Relaxed structures: In0.25Ga0.75As0.6875Sb0.3125/Al0.5Ga0.5As0.375Sb0.625 on InP(001)

Each layer is strained to the substrate's lattice, and an alloy is one quasirandom cell.

A superlattice of the two layers (Al14As25Ga29In5Sb23), relaxed in r2SCAN:
96
Lattice="8.3226 0 0 0 8.3226 0 0 0 35.8219" pbc="T T T"
Ga 4.275 4.162 0.81
Ga 4.213 8.314 0.848
Ga 8.207 4.179 0.872
In 8.286 8.299 0.897
Sb 2.106 4.16 2.27
As 6.212 4.17 2.334
As 2.201 8.32 2.281
As 6.129 8.31 2.393
Ga 2.137 1.978 3.73
Ga 6.187 2.084 3.732
Ga 2.131 6.341 3.72
Ga 6.189 6.235 3.756
As 0.014 2.034 4.996
As 0.028 6.279 5.014
As 4.145 2.055 5.192
As 4.122 6.258 5.18
In 0.133 4.145 6.529
Ga 4.068 4.165 6.517
In 0.026 0.006 6.642
Ga 4.147 8.306 6.611
Sb 6.148 4.224 8.049
As 6.132 8.263 8.042
As 2.223 4.135 8.128
As 2.206 0.02 8.151
Ga 2.154 6.23 9.482
Ga 6.179 6.355 9.532
In 6.104 1.977 9.648
Ga 2.239 2.086 9.585
Sb 0.005 6.22 10.991
Sb 0.105 2.119 11.099
Sb 4.157 6.283 11.169
As 4.067 2.036 11.266
Ga 4.224 4.088 12.615
Ga 8.224 4.194 12.631
Ga 4.105 0.067 12.769
In 0.053 8.3 12.811
Sb 2.069 4.181 14.115
As 6.222 4.15 14.072
As 6.137 0.024 14.185
As 2.183 0.011 14.326
Ga 6.226 2.111 15.526
Ga 6.195 6.227 15.493
Ga 2.084 2.069 15.667
Ga 2.116 6.281 15.673
As 8.262 6.237 16.923
As 4.201 2.125 16.983
As 8.271 2.098 16.963
As 4.215 6.216 16.991
Al 4.214 0.006 18.285
Al 8.225 4.179 18.341
Al 8.258 8.316 18.275
Ga 4.233 4.17 18.402
As 6.248 4.169 19.835
Sb 2.075 8.316 19.805
Sb 6.236 0 19.942
Sb 2.067 4.18 19.889
Al 2.09 2.048 21.427
Al 6.23 2.233 21.357
Al 6.239 6.095 21.369
Ga 2.081 6.286 21.447
Sb 4.177 2.102 23.015
Sb 8.302 2.097 22.963
Sb 4.172 6.221 23.011
Sb 8.307 6.225 22.999
Al 8.193 0.022 24.563
Ga 0.099 4.139 24.568
Ga 4.047 4.165 24.618
Ga 4.276 8.32 24.586
Sb 2.068 0.006 26.04
Sb 6.256 4.148 26.041
As 6.256 0.025 26.073
As 2.049 4.136 26.064
Ga 1.984 6.133 27.495
Ga 6.322 6.323 27.481
Al 6.245 1.997 27.573
Ga 2.072 2.165 27.561
As 4.163 2.102 28.944
As 8.316 2.091 28.957
Sb 4.16 6.233 28.957
As 8.307 6.219 28.95
Al 0.036 8.316 30.289
Al 4.107 0.12 30.39
Ga 4.26 4.071 30.438
Al 8.223 4.153 30.368
Sb 6.262 0.01 31.869
Sb 2.081 4.136 31.904
As 6.255 4.129 31.883
Sb 2.042 0.008 32
Al 6.227 6.132 33.332
Al 6.256 2.169 33.38
Ga 2.106 6.193 33.52
Al 2.07 2.112 33.571
Sb 8.271 6.147 34.987
Sb 4.227 2.077 35.068
Sb 8.258 2.171 35.06
Sb 4.224 6.236 35.052
